Relaxed structures from a DFT study of these cases, among others:
- dicarbonyl(cyclopentadienyl)(ethyl)ruthenium adsorbed on a full inhibitor layer of acetic acid (bound by AcOH + NH2* → C2H3O2* + NH3; 4.3 per nm²) on amorphous Si3N4 with 4.3 NH2 and 4.3 NH per nm²
- the reaction RuCpEt(CO)2 → RuC9H10O2* (in which the surface's Si-N bond parts; RuCpEt(CO)2 = dicarbonyl(cyclopentadienyl)(ethyl)ruthenium) at a full inhibitor layer of acetic acid (bound by AcOH + NH2* → C2H3O2* + NH3; 4.3 per nm²) on amorphous Si3N4 with 4.3 NH2 and 4.3 NH per nm²
- the reaction [C2H3O2]* + RuCpEt(CO)2 → [C2H3O2]Ru(C5H5)Et(CO)* + CO (RuCpEt(CO)2 = dicarbonyl(cyclopentadienyl)(ethyl)ruthenium) at a full inhibitor layer of acetic acid (bound by AcOH + NH2* → C2H3O2* + NH3; 4.3 per nm²) on amorphous Si3N4 with 4.3 NH2 and 4.3 NH per nm²
- the reaction N-H* + RuCpEt(CO)2 → N-RuEt(CO)2* + CpH (RuCpEt(CO)2 = dicarbonyl(cyclopentadienyl)(ethyl)ruthenium) at a full inhibitor layer of acetic acid (bound by AcOH + NH2* → C2H3O2* + NH3; 4.3 per nm²) on amorphous Si3N4 with 4.3 NH2 and 4.3 NH per nm²
- the reaction RuCpEt(CO)2 → Ru(C5H5)Et(CO)* + CO (RuCpEt(CO)2 = dicarbonyl(cyclopentadienyl)(ethyl)ruthenium) at a full inhibitor layer of acetic acid (bound by AcOH + NH2* → C2H3O2* + NH3; 4.3 per nm²) on amorphous Si3N4 with 4.3 NH2 and 4.3 NH per nm²
- dicarbonyl(cyclopentadienyl)(ethyl)ruthenium adsorbed on a full inhibitor layer of acetic acid (bound by AcOH + NH2* → C2H3O2* + NH3; 4.3 per nm²), less one molecule per cell, on amorphous Si3N4 with 4.3 NH2 and 4.3 NH per nm²
- the reaction RuCpEt(CO)2 → RuC9H10O2* (in which the surface's Si-N bond parts; RuCpEt(CO)2 = dicarbonyl(cyclopentadienyl)(ethyl)ruthenium) at a full inhibitor layer of acetic acid (bound by AcOH + NH2* → C2H3O2* + NH3; 4.3 per nm²), less one molecule per cell, on amorphous Si3N4 with 4.3 NH2 and 4.3 NH per nm²
- the reaction RuCpEt(CO)2 → Ru(C5H5)Et(CO)* + CO (RuCpEt(CO)2 = dicarbonyl(cyclopentadienyl)(ethyl)ruthenium) at a full inhibitor layer of acetic acid (bound by AcOH + NH2* → C2H3O2* + NH3; 4.3 per nm²), less one molecule per cell, on amorphous Si3N4 with 4.3 NH2 and 4.3 NH per nm²

They can include metastable forms and reference structures, such as a clean host or a free molecule. Learned potentials proposed many of the starting structures, and made any amorphous part.

A slab (C16H42N42O9RuSi31), relaxed in r2SCAN+rVV10 with the first 39 atoms held:
141
Lattice="10.7284 0 0 0.5929 10.8538 0 0 0 27.5" pbc="T T F"
H 2.188 4.547 6
H 5.754 2.33 6.18
H 10.494 4.261 6.169
H 3.997 7.335 6.398
H 6.981 8.052 6.417
H 3.483 2.948 6.589
H 6.258 10.457 6.727
H 5.228 4.859 6.786
Si 1.007 4.577 6.898
H 1.956 8.568 7.009
H 10.335 1.802 7.178
N 3.734 6.919 7.282
Si 5.192 1.868 7.478
N 3.711 2.662 7.536
N 8.811 6.255 7.483
H 2.967 10.382 7.474
N 5.474 0.144 7.553
H 8.732 0.884 7.605
H 11.187 8.916 7.608
N 0.959 6.191 7.706
Si 7.428 7.49 7.714
N 8.138 0.096 7.828
Si 4.791 5.75 7.882
Si 2.231 7.385 7.867
N 10.335 8.554 8.019
N 1.193 3.546 8.275
Si 10.277 6.88 8.401
N 3.258 10.443 8.433
Si 10.619 2.415 8.501
N 6.178 6.616 8.522
Si 6.697 0.455 8.707
N 6.376 2.136 8.839
Si 2.889 3.427 8.774
Si 9.291 9.658 8.783
Si 8.696 4.95 8.914
N 7.897 8.588 8.904
N 9.094 3.269 8.985
N 3.942 4.813 9.137
N 2.371 7.853 9.543
Si 2.263 0.798 9.618
N 0.542 1.149 9.575
Si 3.476 9.263 9.637
Si 7.489 3.031 9.843
N 9.8 5.96 9.782
N 7.276 4.743 9.898
N 3.091 2.264 9.991
N 4.977 8.648 10.018
Si 6.634 8.921 10.031
Si 6.417 6.199 10.212
N 7.112 10.528 10.338
N 9.653 10.524 10.309
Si 3.936 5.085 10.832
N 3.402 10.56 10.815
Si 10.522 0.278 10.91
Si 1.975 7.064 11.099
N 7.025 7.592 11.09
N 5.002 6.295 11.225
N 2.306 5.336 11.277
Si 10.041 5.749 11.445
N 7.748 2.455 11.473
Si 8.438 10.31 11.498
Si 3.676 2.456 11.608
N 4.669 3.798 11.647
Si 4.708 7.945 11.629
N 0.948 9.696 11.639
N 0.389 7.054 11.723
N 10.521 4.099 11.779
N 3.037 8 12.135
N 4.74 1.248 12.168
N 10.469 1.373 12.29
Si 9.402 2.793 12.307
Si 1.434 4.226 12.305
N 8.966 8.837 12.349
Si 4.358 10.707 12.269
Si 10.644 8.552 12.424
Si 6.442 1.686 12.5
N 2.224 2.701 12.544
N 8.764 6.04 12.534
Si 7.935 7.493 12.505
H 4.946 4.115 12.576
N 5.256 9.283 12.614
Si 2.135 9.354 12.846
N 7.397 0.342 12.883
H 8.436 5.27 13.112
Si 1.277 1.408 13.198
N 2.911 10.84 13.325
H 5.66 9.202 13.536
H 7.814 10.644 13.711
O 6.221 2.614 13.891
N 8.974 3.299 13.867
O 1.244 4.886 13.859
O 7.059 7.647 13.935
N 0.879 8.733 13.874
O 6.47 5.491 14.197
H 8.078 3.173 14.309
O 3.428 5.211 14.253
H 9.631 3.818 14.429
H 1.013 7.975 14.529
C 6.432 6.631 14.585
H 9.306 0.703 14.745
O 0.95 1.951 14.733
C 2.284 5.183 14.652
O 5.468 0.832 15.042
C 5.626 2.029 14.97
H 11.094 10.469 15.405
H 4.718 3.862 15.536
H 4.806 7.651 15.462
C 9.94 0.531 15.618
C 0.148 1.667 15.758
C 5.698 7.112 15.794
C 5.227 3.02 16.007
C 1.866 5.438 16.066
H 1.011 6.116 16.104
H 7.944 5.066 16.372
H 5.391 6.263 16.398
H 6.309 7.807 16.368
H 9.336 0.411 16.512
H 6.131 3.411 16.482
H 1.524 4.49 16.493
H 9.685 4.817 16.469
H 2.696 5.832 16.646
O 0.282 2.381 16.747
H 4.606 2.531 16.755
H 8.35 2.656 16.762
C 8.755 4.754 17.043
C 8.534 3.35 17.594
H 8.822 5.498 17.841
H 7.641 3.327 18.225
Ru 10.199 2.594 18.679
C 9.304 1.02 18.862
H 0.425 5.459 18.85
H 2.342 3.573 18.961
O 8.719 0.039 19.091
C 0.384 4.544 19.419
C 1.411 3.559 19.51
C 10.028 4.105 20.24
C 1.014 2.544 20.403
H 9.104 4.632 20.42
H 1.585 1.673 20.678
C 10.412 2.862 20.834
H 9.82 2.291 21.532
